Relaxed structures: amorphous SiO2/HfO2 with an oxide layer of 75% La and 25% Cs

Each slab has the added oxide between SiO2 below and HfO2 above. Learned potentials melted, quenched and relaxed it. DFT then relaxed only its middle, for up to 12 steps.

A slab (Cs2Hf24La6O106Si24), relaxed in r2SCAN:
162
Lattice="10.5 0 0 0 10.5 0 0 0 29" pbc="T T F"
O 4.412 6.795 5.046
O 7.144 5.593 5.147
O 6.762 8.245 5.186
O 9.366 8.758 5.194
O 7.743 0.365 5.38
O 1.712 7.989 5.376
O 9.973 4.476 5.629
O 1.966 5.513 5.582
Si 6.051 6.814 5.561
Si 2.872 6.86 5.767
Si 7.913 9.271 5.775
O 7.751 3.126 5.925
Si 8.308 4.665 5.951
Si 0.274 8.526 6.014
O 5.55 1.588 6.056
Si 7.18 1.645 6.255
Si 0.908 4.649 6.488
O 0.64 10.018 6.505
O 3.124 0.401 6.606
O 1.903 3.441 7.011
Si 4.538 0.977 7.174
O 5.881 6.712 7.173
O 10.245 7.582 7.214
O 8.402 5.485 7.348
O 3.268 7.054 7.344
O 7.734 9.245 7.423
Si 1.796 0.036 7.476
O 4.245 4.676 7.549
O 7.498 1.3 7.833
O 0.429 5.288 7.92
Si 4.544 6.226 7.931
Si 3.195 3.532 8.023
Si 9.655 6.299 7.999
O 5.365 10.351 8.024
O 4.045 2.17 8.132
O 1.057 1.199 8.371
Si 6.973 10.341 8.382
O 2.264 9.379 8.522
O 2.619 4.272 9.38
O 4.807 6.446 9.507
O 10.275 3.351 9.574
O 9.416 6.093 9.614
Si 0.521 1.897 9.739
O 1.921 6.952 9.664
Si 1.728 8.561 9.861
O 7.093 10.048 9.913
O 0.179 8.929 10.244
O 9.868 0.948 10.341
Si 2.211 5.503 10.327
Si 9.92 4.704 10.386
O 7.224 2.52 10.62
O 1.817 2.036 10.691
Si 5.003 5.997 11.043
O 0.839 5.132 11.173
Si 9.99 10.107 11.241
O 4.457 2.602 11.299
O 6.17 4.93 11.259
O 2.576 8.837 11.251
La 6.119 0.796 11.505
O 8.782 4.475 11.515
O 3.417 5.612 11.467
Si 7.274 3.763 11.574
Si 3.033 2.147 11.797
O 5.455 7.261 11.974
O 3.389 0.57 12.229
O 8.765 9.746 12.155
O 0.77 10.464 12.239
Si 2.276 9.924 12.429
Cs 9.309 7.104 12.841
O 2.376 2.897 13.086
O 7.096 3.248 13.127
Si 5.444 7.154 13.598
O 6.641 0.49 13.926
La 2.375 4.981 13.891
O 4.601 5.836 14.013
O 2.273 9.564 13.994
O 4.787 8.521 14.182
O 6.831 7.088 14.445
Cs 0.48 1.244 14.821
Hf 7.069 2.218 14.806
O 1.929 7.169 14.974
La 6.849 9.339 15.394
Hf 3.245 8.721 15.503
O 5.276 2.512 15.609
O 0.242 5.069 15.556
O 7.88 3.87 15.794
O 3.258 4.512 16.008
La 5.579 5.219 16.065
O 4.35 10.479 16.09
O 8.058 0.924 16.171
Hf 0.639 6.877 16.436
O 9.458 8.041 16.521
Si 4.668 1.437 16.712
O 4.37 7.379 16.73
Hf 9.484 4.089 16.93
O 1.923 8.598 17.214
O 3.489 2.148 17.585
O 0.77 3.14 17.658
O 5.88 1.372 17.827
Hf 2.655 4.029 17.781
O 7.017 6.113 17.839
O 9.713 5.795 17.881
O 1.834 6.004 17.96
O 7.267 9.265 18.004
Hf 7.948 0.971 18.22
Hf 8.446 7.511 18.222
O 8.726 2.777 18.269
Hf 3.379 7.61 18.486
O 4.565 4.69 18.552
O 4.118 9.498 18.893
O 9.738 0.646 19.144
La 0.922 9.587 19.314
O 9.95 7.628 19.513
Hf 0.245 2.498 19.625
Hf 6.064 5.725 19.587
Hf 5.911 9.175 19.648
La 4.93 2.404 19.74
Hf 0.513 5.857 19.681
O 4.817 7.3 19.787
O 2.026 4.01 19.918
O 6.849 0.539 20.048
O 1.83 0.978 20.096
O 9.949 4.239 20.072
O 2.018 7.467 20.091
O 7.265 7.553 20.067
O 6.742 3.988 20.166
O 0.681 2.353 21.748
O 0.68 5.852 21.748
O 0.679 9.353 21.748
O 5.927 2.355 21.772
O 5.926 5.854 21.771
O 5.926 9.354 21.772
O 3.209 2.347 21.957
O 8.454 2.356 21.956
O 3.208 5.849 21.955
O 8.453 5.853 21.956
O 3.209 9.349 21.958
O 8.451 9.354 21.958
Hf 2.095 0.598 22.236
Hf 2.094 4.098 22.233
Hf 2.094 7.599 22.233
Hf 7.339 0.605 22.253
Hf 7.339 4.104 22.254
Hf 7.339 7.603 22.254
Hf 9.931 2.353 23.336
Hf 9.931 5.852 23.336
Hf 9.93 9.352 23.336
Hf 4.674 2.347 23.355
Hf 4.673 5.848 23.353
Hf 4.675 9.348 23.355
O 0.722 0.603 23.704
O 5.969 0.602 23.728
O 0.725 4.1 23.704
O 5.97 4.102 23.73
O 0.723 7.603 23.703
O 5.97 7.599 23.728
O 3.526 0.598 23.776
O 8.783 0.606 23.771
O 3.526 4.098 23.771
O 8.785 4.105 23.772
O 3.526 7.597 23.772
O 8.784 7.603 23.77

A slab (Cs2Hf24La6O106Si24), relaxed in r2SCAN:
162
Lattice="10.5 0 0 0 10.5 0 0 0 29" pbc="T T F"
O 4.008 6.889 5.006
O 0.987 2.714 5.144
O 1.86 5.415 5.132
O 1.375 8.033 5.19
O 0.278 0.039 5.337
O 5.607 4.732 5.376
O 6.736 7.254 5.391
O 9.162 8.438 5.544
Si 2.464 6.873 5.603
O 5.872 1.86 5.727
Si 5.41 6.345 5.7
Si 0.933 4.253 5.766
Si 0.179 8.973 5.843
O 9.908 4.815 5.871
Si 1.073 1.298 5.996
O 6.916 9.828 5.99
O 2.594 0.757 6.217
Si 6.163 3.413 6.194
O 7.766 3.491 6.212
Si 7.649 8.38 6.182
Si 6.219 0.589 6.724
Si 8.824 4.387 7.012
O 2.664 7.051 7.223
O 1.383 4.031 7.295
O 5.21 6.527 7.299
O 4.829 0.07 7.42
O 0.377 8.959 7.441
O 0.527 1.597 7.526
Si 3.307 0.58 7.672
O 5.564 3.476 7.694
O 8.032 5.595 7.692
O 7.292 1.156 7.836
O 7.77 8.082 7.792
Si 3.836 6.4 8.15
O 3.392 2.081 8.294
Si 0.557 3.048 8.274
O 9.531 3.603 8.252
O 3.46 4.846 8.273
Si 4.21 3.451 8.558
O 2.446 10.055 8.634
Si 8.191 6.835 8.693
Si 1.111 9.172 8.868
O 9.681 6.702 9.254
Si 7.229 0.913 9.463
O 1.496 7.753 9.545
O 4.066 7.076 9.606
O 1.219 2.9 9.717
O 6.452 9.957 9.765
O 7.126 7.082 9.876
O 8.761 0.838 10.007
O 0.204 9.799 10.037
O 4.434 3.428 10.151
Si 0.441 6.781 10.265
O 6.674 2.124 10.355
O 1.181 5.364 10.419
Si 6.869 8.561 10.546
Si 1.18 3.87 11.015
Si 9.442 10.207 10.969
O 8.316 9.008 11.146
Si 4.313 7.055 11.236
O 5.589 8.135 11.482
O 4.716 5.51 11.632
Si 4.221 3.947 11.663
O 10.438 7.232 11.728
La 7.888 3.379 11.793
O 10.366 3.438 11.825
O 2.563 3.717 11.915
O 8.277 5.551 12.066
Cs 4.034 0.179 12.166
O 3.165 7.481 12.261
O 9.836 0.34 12.374
O 5.161 3.168 12.713
Si 9.326 6.582 12.75
O 8.704 7.745 13.633
La 0.372 1.953 13.662
O 10.33 5.65 13.717
La 2.135 6.502 14.289
Cs 6.233 5.963 14.356
O 2.347 1.388 14.462
O 9.012 3.417 14.551
O 3.453 4.872 14.606
Si 9.758 4.864 15.09
La 4.111 2.794 15.192
O 9.9 0.816 15.467
La 8.702 8.925 15.55
O 0.691 4.333 15.696
O 7.229 0.486 15.834
O 8.767 5.83 15.849
O 4.408 0.568 15.965
Hf 8.42 2.081 16.126
O 6.615 3.401 16.116
O 1.675 8.105 16.072
O 6.77 8.009 16.158
La 2.051 0.12 16.372
Hf 5.855 0.401 17.348
O 2.351 2.441 17.28
O 9.877 2.711 17.506
O 2.427 5.672 17.596
O 10.125 8.89 17.607
Hf 1.135 3.986 17.747
O 4.745 9.123 17.716
O 4.925 2.29 17.792
O 5.336 5.691 17.81
Hf 1.085 7.368 17.835
O 10.402 5.719 17.872
Hf 6.221 3.82 18.012
Hf 6.205 7.648 17.957
O 7.46 1.853 18.079
O 7.303 9.593 18.364
O 2.507 0.304 18.828
O 7.86 7.203 19.001
Hf 3.482 2.139 19.19
O 7.809 4.162 19.178
Hf 3.717 5.668 19.211
O 2.47 7.659 19.23
Hf 9.017 9.123 19.246
Hf 9.019 2.321 19.279
O 2.483 3.926 19.4
Hf 9.116 5.711 19.353
Hf 3.696 9.293 19.399
O 9.83 0.482 19.688
O 4.976 3.965 19.741
O 4.932 0.501 19.757
O 10.316 3.903 19.764
O 4.972 7.443 19.786
O 10.289 7.475 19.801
O 3.793 2.208 21.424
O 9.043 2.212 21.413
O 3.793 5.707 21.425
O 9.047 5.713 21.41
O 3.789 9.215 21.425
O 9.043 9.222 21.41
O 1.075 2.213 21.616
O 6.321 2.21 21.618
O 1.075 5.71 21.612
O 6.321 5.713 21.611
O 1.072 9.214 21.617
O 6.319 9.213 21.612
Hf 5.204 0.461 21.908
Hf 10.458 0.464 21.898
Hf 5.207 3.961 21.905
Hf 10.46 3.96 21.895
Hf 5.206 7.462 21.905
Hf 10.462 7.462 21.894
Hf 2.544 2.209 23.01
Hf 7.798 2.21 23.001
Hf 2.543 5.707 23.008
Hf 7.797 5.713 22.995
Hf 2.542 9.211 23.011
Hf 7.796 9.213 22.997
O 1.397 0.462 23.432
O 3.84 0.46 23.386
O 6.651 0.459 23.43
O 9.092 0.464 23.373
O 1.396 3.962 23.432
O 3.841 3.957 23.381
O 6.652 3.965 23.426
O 9.091 3.963 23.366
O 1.399 7.459 23.426
O 3.841 7.46 23.381
O 6.653 7.463 23.425
O 9.094 7.465 23.363

A slab (Cs2Hf24La6O106Si24), relaxed in r2SCAN:
162
Lattice="10.5 0 0 0 10.5 0 0 0 30" pbc="T T F"
O 7.545 0.778 5.404
O 10.329 0.141 5.52
O 1.851 8.677 5.632
O 4.796 1.503 5.748
O 2.401 5.958 5.85
O 2.276 0.732 5.898
O 6.737 3.185 5.916
Si 8.825 0.057 6.132
O 4.416 7.71 6.133
O 8.548 8.969 6.127
Si 6.364 1.635 6.161
Si 1.202 10.078 6.225
O 6.147 5.694 6.328
Si 2.773 7.508 6.285
O 2.776 3.269 6.408
Si 3.366 1.736 6.515
Si 2.027 4.667 6.818
O 0.393 4.509 6.864
Si 6.69 4.343 7.028
O 9.346 6.672 7.069
Si 5.548 6.995 7.089
Si 8.456 7.984 7.393
O 8.212 4.478 7.571
O 6.854 7.806 7.601
O 8.913 0.657 7.665
O 6.475 1.238 7.743
Si 9.656 5.201 7.679
O 0.888 9.844 7.816
O 2.497 7.604 7.885
O 3.584 1.217 8.03
O 5.593 3.934 8.171
O 2.55 5.073 8.306
O 4.798 6.534 8.45
Si 7.773 1.135 8.727
O 9.142 8.653 8.698
Si 3.217 6.475 8.796
Si 0.05 9.358 9.118
O 10.115 5.268 9.227
O 7.75 2.657 9.251
Si 3.721 1.536 9.571
Si 6.223 3.185 9.625
O 10.212 0.35 9.912
O 5.227 1.951 9.941
O 2.751 2.775 9.859
O 7.696 0.206 10.045
O 3.142 6.689 10.382
O 0.618 8.551 10.398
O 3.294 0.265 10.492
Si 10.214 4.808 10.774
Si 8.994 0.596 11.009
O 0.601 3.481 11.029
O 6.5 3.751 11.122
Si 2.163 3.209 11.294
O 8.8 4.601 11.465
O 0.466 6.035 11.454
Cs 6.181 8.586 11.489
O 8.624 1.975 11.736
O 2.978 4.47 11.832
Si 3.408 6.036 11.861
Si 0.269 9.112 11.91
Si 2.814 0.419 12.049
Si 7.845 3.441 12.102
O 9.328 9.898 12.057
O 2.389 1.964 12.311
O 1.476 10.073 12.342
O 4.842 6.241 12.495
Si 0.774 6.496 12.965
O 2.399 6.728 12.959
O 0.114 7.99 13.044
O 3.979 10.348 12.979
O 7.656 3.544 13.668
O 0.239 5.57 14.108
O 6.385 10.246 14.117
Si 4.891 0.333 14.289
O 4.72 1.895 14.49
La 4.553 5.876 14.853
Cs 0.918 10.147 15.365
O 3.008 4.477 15.616
O 4.26 10.06 15.613
O 2.71 7.367 15.925
La 7.835 3.493 16.106
La 1.099 5.568 16.195
O 5.918 4.548 16.271
La 7.164 9.824 16.251
O 5.564 7.65 16.449
La 4.046 2.547 16.589
O 9.085 0.449 16.825
O 9.409 5.145 16.867
Hf 3.908 8.547 16.905
O 6.258 1.248 17.18
O 2.208 1.293 17.212
La 5.881 5.917 18.381
O 7.702 4.357 18.637
O 0.704 6.951 18.614
O 7.935 7.085 18.559
O 3.774 7.235 18.574
O 4.095 9.772 18.634
O 0.874 4.489 18.737
O 3.86 4.501 18.721
O 0.706 9.716 18.707
O 7.484 9.699 18.724
Hf 9.381 0.341 18.781
O 4.202 1.768 18.914
Hf 9.38 5.719 18.852
Hf 2.268 0.715 19.065
Hf 6.003 0.746 19.194
O 0.252 1.713 19.319
Hf 2.379 5.894 19.279
O 7.966 1.671 19.424
Hf 7.687 8.318 20.248
Hf 0.746 3.313 20.348
Hf 4.15 3.259 20.33
O 5.86 7.43 20.276
Hf 0.61 8.406 20.282
Hf 4.13 8.524 20.32
Hf 7.484 3.382 20.372
O 2.401 2.153 20.538
O 9.452 7.185 20.515
O 5.869 2.149 20.646
O 9.396 4.364 20.666
O 5.856 4.629 20.724
O 2.368 7.317 20.684
O 9.372 9.769 20.668
O 2.396 9.85 20.755
O 5.784 9.905 20.776
O 2.387 4.632 20.861
O 0.624 3.447 22.447
O 4.125 3.446 22.444
O 7.627 3.448 22.442
O 0.617 8.698 22.439
O 4.126 8.696 22.439
O 7.636 8.698 22.439
O 0.624 0.725 22.634
O 4.125 0.722 22.635
O 7.627 0.725 22.631
O 0.622 5.972 22.636
O 4.123 5.971 22.636
O 7.624 5.974 22.631
Hf 2.371 4.857 22.929
Hf 5.875 4.858 22.926
Hf 9.372 4.856 22.927
Hf 2.372 10.111 22.923
Hf 5.878 10.109 22.921
Hf 9.375 10.106 22.925
Hf 0.624 2.191 24.029
Hf 4.125 2.193 24.026
Hf 7.627 2.192 24.025
Hf 0.621 7.445 24.024
Hf 4.124 7.444 24.023
Hf 7.626 7.444 24.022
O 5.876 1.044 24.449
O 2.374 3.487 24.402
O 5.876 3.486 24.397
O 9.37 3.484 24.401
O 5.875 6.296 24.45
O 2.37 8.737 24.391
O 5.877 8.736 24.391
O 9.375 8.736 24.402
O 2.374 1.045 24.45
O 9.374 1.041 24.452
O 2.373 6.297 24.451
O 9.371 6.292 24.451

A slab (Cs2Hf24La6O106Si24), relaxed in r2SCAN:
162
Lattice="10.5 0 0 0 10.5 0 0 0 30" pbc="T T F"
O 3.939 5.173 5.391
O 6.318 6.711 5.368
O 8.316 8.392 5.546
O 1.421 1.264 5.622
O 9.181 1.003 5.688
O 1.202 4.577 5.686
O 3.978 0.631 5.823
O 0.269 9.429 5.822
O 8.992 4.563 5.884
O 10.44 6.802 5.894
O 5.67 9.144 5.854
O 6.534 1.057 6.047
Si 5.37 5.598 6.059
Si 6.825 8.054 6.129
Si 0.126 0.5 6.205
O 6.305 4.277 6.216
Si 2.709 4.539 6.279
Si 9.786 8.22 6.253
Si 10.389 5.257 6.367
Si 5.329 0.082 6.497
Si 2.78 1.459 6.491
O 3.137 3.019 6.576
Si 7.97 1.132 6.769
Si 7.769 4.099 6.874
O 8.038 2.604 7.405
O 4.993 6.322 7.46
O 2.613 5.385 7.663
O 0.086 0.824 7.818
O 7.034 8.044 7.758
O 9.595 8.329 7.868
O 8.042 10.459 7.881
O 2.591 0.856 7.992
O 10.423 5.112 8.001
O 5.168 0.045 8.12
O 7.86 4.992 8.224
Si 8.206 8.943 8.447
Si 3.793 6.082 8.503
Si 1.27 0.757 8.919
Si 9.235 4.966 9.093
O 3.282 7.412 9.266
O 4.367 5.044 9.601
Si 5.203 0.19 9.741
O 1.272 9.944 9.842
O 1.06 2.034 9.873
O 9.489 3.611 9.913
O 8.285 8.749 10.013
O 6.768 0.292 10.083
O 9.137 6.049 10.299
O 4.619 9.326 10.437
O 4.625 1.536 10.477
O 9.137 1.226 10.726
Si 10.219 2.433 10.69
Si 3.714 8.014 10.724
O 6.653 5.643 10.929
Si 5.091 5.311 11.022
Si 7.677 0.824 11.286
Si 1.182 9.532 11.415
O 4.379 6.738 11.541
Si 8.107 5.909 11.604
O 2.419 8.476 11.603
Si 8.702 8.729 11.56
O 10.313 8.714 11.703
O 4.902 3.914 11.826
Si 5.154 2.276 11.887
O 6.845 2.04 11.974
O 0.192 2.738 12.205
O 7.986 10.03 12.245
O 8.104 7.417 12.265
O 1.233 0.292 12.397
Cs 1.161 5.731 12.527
O 8.529 4.853 12.688
O 4.551 1.639 13.182
Si 0.623 1.541 13.305
O 9.784 1.17 14.123
O 1.719 2.087 14.32
La 8.245 3.261 14.377
O 0.495 6.912 15.074
Cs 7.347 9.161 15.145
O 3.516 4.574 15.226
La 3.914 2.361 15.314
O 6.224 3.469 15.438
O 9.844 3.533 15.858
La 1.373 5.082 16.154
La 5.416 5.39 16.389
La 0.389 1.549 16.464
La 0.842 8.53 16.454
O 7.286 6.754 16.598
O 2.491 10.438 16.648
O 2.596 7.022 16.982
O 9.366 10.231 17.007
O 2.246 2.936 17.055
O 9.908 7.764 18.28
O 4.327 1.639 18.435
O 7.088 1.61 18.437
O 6.815 4.829 18.363
Hf 8.068 6.728 18.381
O 9.622 1.905 18.546
O 4.19 5.038 18.542
O 4.425 8.56 18.541
Hf 3.215 10.318 18.49
O 9.374 5.011 18.569
O 1.698 5.095 18.603
O 7.334 8.742 18.563
Hf 8.313 10.497 18.679
Hf 2.857 3.279 18.933
Hf 8.121 3.368 18.94
Hf 2.918 6.891 18.937
O 1.812 8.865 18.981
O 1.831 1.187 19.161
O 6.703 6.771 19.989
Hf 5.603 1.546 20.067
Hf 0.246 5.122 20.078
Hf 5.557 5.057 20.082
Hf 0.165 8.319 20.064
Hf 5.76 8.63 20.054
Hf 0.258 1.726 20.181
O 9.717 10.273 20.293
O 6.808 10.409 20.33
O 6.729 3.309 20.394
O 1.403 3.385 20.356
O 1.453 6.791 20.389
O 4.199 3.284 20.549
O 4.231 10.358 20.492
O 9.391 3.355 20.599
O 4.245 6.784 20.56
O 9.397 6.777 20.598
O 0.103 1.552 22.216
O 5.354 1.553 22.219
O 0.104 5.062 22.214
O 5.354 5.058 22.218
O 0.106 8.559 22.215
O 5.355 8.559 22.218
O 2.827 1.562 22.412
O 8.076 1.563 22.412
O 2.827 5.062 22.413
O 8.075 5.062 22.41
O 2.827 8.561 22.411
O 8.078 8.56 22.412
Hf 3.941 3.312 22.705
Hf 9.19 3.313 22.701
Hf 3.942 6.813 22.702
Hf 9.192 6.812 22.699
Hf 3.942 10.312 22.701
Hf 9.192 10.312 22.699
Hf 1.356 1.559 23.801
Hf 6.607 1.559 23.803
Hf 1.355 5.061 23.8
Hf 6.607 5.061 23.803
Hf 1.356 8.56 23.8
Hf 6.608 8.56 23.802
O 0.064 3.313 24.17
O 2.504 3.311 24.228
O 5.314 3.311 24.176
O 7.755 3.312 24.228
O 0.063 6.813 24.172
O 2.504 6.811 24.226
O 5.314 6.815 24.174
O 7.755 6.809 24.227
O 0.063 10.311 24.172
O 2.504 10.311 24.225
O 5.314 10.312 24.174
O 7.755 10.31 24.225

A slab (Cs2Hf24La6O106Si24), relaxed in r2SCAN:
162
Lattice="10.5 0 0 0 10.5 0 0 0 30" pbc="T T F"
O 1.486 5.811 5.294
O 1.448 0.438 5.588
O 2.027 2.975 5.55
O 0.643 8.482 5.651
O 9.312 0.175 5.969
O 3.98 1.221 5.965
O 10.128 4.132 6.047
Si 1.259 4.335 6.007
O 6.756 0.891 6.131
Si 1.515 7.2 6.203
O 5.111 9.277 6.212
Si 0.287 9.986 6.21
Si 2.407 1.551 6.284
O 3.102 7.544 6.417
Si 5.26 0.381 6.536
Si 8.188 0.898 6.943
Si 4.492 8.036 7.095
O 7.865 5.227 7.224
O 8.543 2.497 7.27
Si 9.067 4.085 7.302
O 5.612 6.841 7.29
O 1.867 4.511 7.511
O 0.76 6.857 7.609
O 0.387 9.993 7.833
O 2.063 1.444 7.914
O 5.217 0.581 8.137
Si 6.961 6.324 8.089
O 8.077 10.421 8.288
Si 0.943 5.465 8.43
O 7.754 7.709 8.522
O 10.018 4.666 8.553
O 4.125 8.691 8.552
Si 0.948 0.635 8.834
Si 4.861 9.972 9.245
Si 7.738 9.184 9.261
O 6.446 5.566 9.432
O 10.179 1.294 9.558
O 6.236 9.341 9.892
O 1.234 5.738 10.028
O 1.69 10.292 10.015
O 4.15 0.279 10.418
O 8.772 9.617 10.454
Si 9.391 0.588 10.825
O 9.407 4.679 10.908
Si 6.575 5.305 11.041
Si 0.119 5.682 11.243
Si 2.79 10.376 11.204
O 8.356 1.731 11.345
O 7.226 3.891 11.396
O 9.898 7.163 11.44
O 7.283 6.691 11.601
Si 8.828 3.34 11.699
O 0.126 2.759 11.771
O 5.142 5.428 11.826
O 3.16 9.132 12.115
O 10.328 0.278 12.158
O 2.335 1.161 12.152
Si 8.57 7.27 12.428
Si 0.794 1.584 12.586
O 0.601 5.277 12.769
La 5.386 8.461 12.838
O 8.072 8.654 13.039
O 8.922 3.638 13.324
O 5.838 10.474 13.311
Si 4.716 5.046 13.379
O 3.837 3.739 13.51
O 8.913 6.262 13.672
Si 9.841 4.908 13.8
Cs 0.899 8.466 13.824
O 4.111 6.474 13.95
La 4.264 1.542 14.044
La 8.002 0.509 14.082
O 0.824 1.672 14.19
O 6.533 2.291 14.347
O 6.064 4.889 14.343
Si 6.326 3.581 15.282
O 10.182 4.662 15.325
O 4.661 8.896 15.423
Si 1.248 1.27 15.747
O 2.855 1.195 15.836
Hf 3.8 7.208 15.82
O 1.84 7.034 15.971
O 7.766 9.681 16.035
O 9.06 1.603 16.096
O 0.504 10.392 16.119
O 5.141 3.107 16.312
O 7.515 3.851 16.355
Cs 7.999 6.757 16.438
O 0.937 2.523 16.763
Hf 9.568 3.404 16.794
O 5.144 6.526 16.999
Hf 9.296 10.297 17.252
La 5.928 9.555 17.553
Hf 1.175 6.645 17.787
La 3.077 3.037 17.909
O 10.421 8.336 17.862
O 2.759 5.286 17.992
O 10.187 5.257 17.982
O 7.434 0.923 18.072
Hf 6.477 2.876 18.118
O 4.793 1.266 18.322
O 3.096 7.87 18.363
O 8.478 3.504 18.626
O 5.205 4.244 18.795
O 8.107 8.791 18.779
O 9.866 0.735 18.912
Hf 4.451 6.071 18.889
O 5.756 7.604 19.336
O 0.879 3.423 19.463
Hf 9.847 4.421 19.902
O 0.975 6.902 19.878
Hf 10.007 8.337 19.87
Hf 8.127 1.064 20.018
O 6.514 2.324 20.122
Hf 4.87 1.117 20.346
Hf 2.65 8.214 20.269
O 1.083 9.497 20.306
O 6.412 10.19 20.322
La 1.119 1.338 20.498
Hf 7.093 8.303 20.515
O 3.375 2.417 20.559
O 8.727 6.768 20.668
O 3.635 6.509 20.756
O 3.671 9.937 20.775
O 9.178 2.699 20.87
O 8.846 9.78 20.925
O 5.082 1.133 22.462
O 10.329 1.143 22.45
O 5.086 4.636 22.46
O 10.331 4.64 22.454
O 5.086 8.128 22.465
O 10.333 8.137 22.454
O 2.555 1.128 22.646
O 2.556 4.628 22.648
O 7.801 1.143 22.654
O 7.804 4.645 22.659
O 2.56 8.127 22.653
O 7.804 8.14 22.657
Hf 3.672 2.88 22.939
Hf 8.917 2.893 22.939
Hf 3.674 6.376 22.943
Hf 8.919 6.392 22.943
Hf 3.672 9.879 22.944
Hf 8.917 9.892 22.937
Hf 1.082 1.131 24.034
Hf 6.333 1.138 24.047
Hf 1.083 4.629 24.037
Hf 6.333 4.638 24.049
Hf 1.084 8.129 24.038
Hf 6.335 8.136 24.052
O 5.039 2.888 24.416
O 10.29 2.888 24.41
O 5.036 6.38 24.425
O 10.287 6.386 24.416
O 5.036 9.885 24.423
O 10.286 9.892 24.408
O 2.231 2.877 24.461
O 7.482 2.889 24.47
O 2.228 6.376 24.462
O 7.481 6.392 24.475
O 2.227 9.878 24.461
O 7.479 9.89 24.467

A slab (Cs2Hf24La6O106Si24), relaxed in r2SCAN:
162
Lattice="10.5 0 0 0 10.5 0 0 0 30" pbc="T T F"
O 1.109 0.936 5.344
O 3.78 10.468 5.265
O 6.567 9.819 5.524
O 9.047 0.356 5.554
O 8.426 7.992 5.682
Si 2.573 0.771 6.025
Si 8.095 9.594 6.056
Si 10.237 1.318 6.179
O 10.096 2.97 6.189
O 6.473 6.124 6.181
Si 5.128 10.182 6.189
O 3.135 2.263 6.363
O 8.878 5.301 6.428
Si 7.968 6.648 6.538
O 5.051 3.951 6.708
O 5.435 1.147 6.871
O 4.681 8.892 7.074
Si 4.541 2.48 7.159
Si 9.962 4.317 7.151
Si 5.628 5.337 7.332
O 0.673 5.413 7.431
O 2.347 10.496 7.46
O 10.433 0.871 7.734
O 8.275 9.634 7.669
O 2.32 7.533 7.849
O 4.578 6.407 7.939
O 7.896 7.128 8.107
Si 3.906 7.888 8.088
Si 0.96 6.769 8.325
O 10.276 7.886 8.312
O 6.603 4.826 8.53
Si 1.273 0.52 8.565
O 9.624 3.639 8.598
Si 8.754 8.41 8.621
O 4.354 2.448 8.766
O 1.786 1.893 9.206
O 3.989 8.475 9.572
O 1.016 9.959 9.726
Si 3.115 2.587 9.792
O 2.757 4.165 9.751
O 1.269 6.416 9.879
Si 6.679 4.53 10.133
Si 9.564 3.787 10.232
O 8.516 8.716 10.152
O 6.413 3.019 10.524
O 8.299 4.772 10.587
Si 1.874 5.138 10.647
O 9.427 2.278 10.816
O 5.582 5.52 10.864
O 0.416 4.412 11.054
Si 4.233 9.012 11.077
O 5.402 10.072 11.12
O 3.311 1.954 11.26
Si 1.228 9.863 11.324
Si 9.004 8.908 11.67
O 2.748 9.508 11.676
O 2.903 5.669 11.81
O 0.158 8.707 11.786
La 6.285 1.436 12.046
Si 4.547 6.096 11.982
O 4.558 7.709 11.999
O 8.659 10.491 11.976
O 0.672 0.71 12.063
Si 9.662 1.325 12.125
O 8.436 7.827 12.671
O 4.513 3.346 12.842
Si 3.469 2.063 12.93
La 10.148 6.332 13.21
O 4.44 0.876 13.413
O 9.039 2.056 13.382
O 5.103 5.708 13.454
O 2.233 2.353 13.874
Si 5.152 4.189 14.076
O 6.637 3.576 14.283
O 9.531 4.803 14.564
Cs 6.904 9.288 14.729
Hf 8.497 3.085 15.133
O 0.302 7.451 15.056
Cs 2.914 9.514 15.222
O 4.263 4.201 15.41
O 10.271 9.988 15.922
O 8.045 1.318 16.202
O 10.291 2.727 16.194
La 2.29 2.871 16.174
Si 10.351 8.425 16.31
O 7.962 4.289 16.669
O 8.857 7.874 16.696
La 9.896 5.458 16.975
Hf 9.839 1.01 17.201
O 5.427 2.233 17.269
La 5.82 4.574 17.26
O 1.643 4.702 17.35
O 1.439 1.001 17.458
O 0.999 8.106 17.462
O 6.483 9.727 17.528
Hf 6.781 1.126 18.002
O 6.211 6.784 18.026
Hf 7.521 8.193 18.375
O 8.553 2.195 18.618
O 8.985 10.006 18.611
O 3.393 6.327 18.78
O 8.784 6.478 18.837
O 3.478 9.777 18.851
O 2.967 2.788 19.04
Hf 2.261 8.032 19.118
Hf 2.089 0.822 19.331
Hf 2.099 4.792 19.304
O 5.695 4.115 19.61
O 0.142 4.284 19.688
O 5.719 1.106 19.868
O 1.117 6.582 19.986
O 1.119 9.527 19.966
O 0.342 1.425 20.075
O 6.261 8.565 20.095
La 5.236 6.361 20.321
Hf 4.52 2.787 20.423
Hf 9.332 2.783 20.352
Hf 9.71 6.15 20.493
Hf 4.782 9.824 20.472
Hf 9.728 9.967 20.478
O 8.945 8.104 20.914
O 3.518 8.159 20.903
O 3.368 0.998 20.992
O 3.353 4.501 20.976
O 8.486 4.566 21.027
O 8.513 1.02 21.06
O 4.591 2.819 22.633
O 9.838 2.818 22.628
O 4.591 6.32 22.634
O 9.841 6.314 22.626
O 4.594 9.815 22.632
O 9.84 9.816 22.628
O 2.066 2.821 22.83
O 7.311 2.819 22.821
O 2.064 6.322 22.828
O 7.314 6.322 22.821
O 2.063 9.823 22.83
O 7.315 9.819 22.822
Hf 3.179 1.071 23.121
Hf 8.429 1.071 23.11
Hf 3.18 4.573 23.118
Hf 8.428 4.57 23.108
Hf 3.178 8.073 23.12
Hf 8.43 8.07 23.108
Hf 0.592 2.82 24.214
Hf 5.845 2.818 24.215
Hf 0.592 6.318 24.214
Hf 5.847 6.32 24.215
Hf 0.59 9.819 24.215
Hf 5.848 9.817 24.215
O 1.739 1.071 24.645
O 4.553 1.069 24.59
O 6.995 1.069 24.637
O 9.799 1.07 24.583
O 1.74 4.571 24.642
O 4.552 4.573 24.591
O 6.993 4.57 24.634
O 9.799 4.571 24.582
O 1.738 8.07 24.643
O 4.552 8.075 24.59
O 6.995 8.069 24.639
O 9.798 8.07 24.583
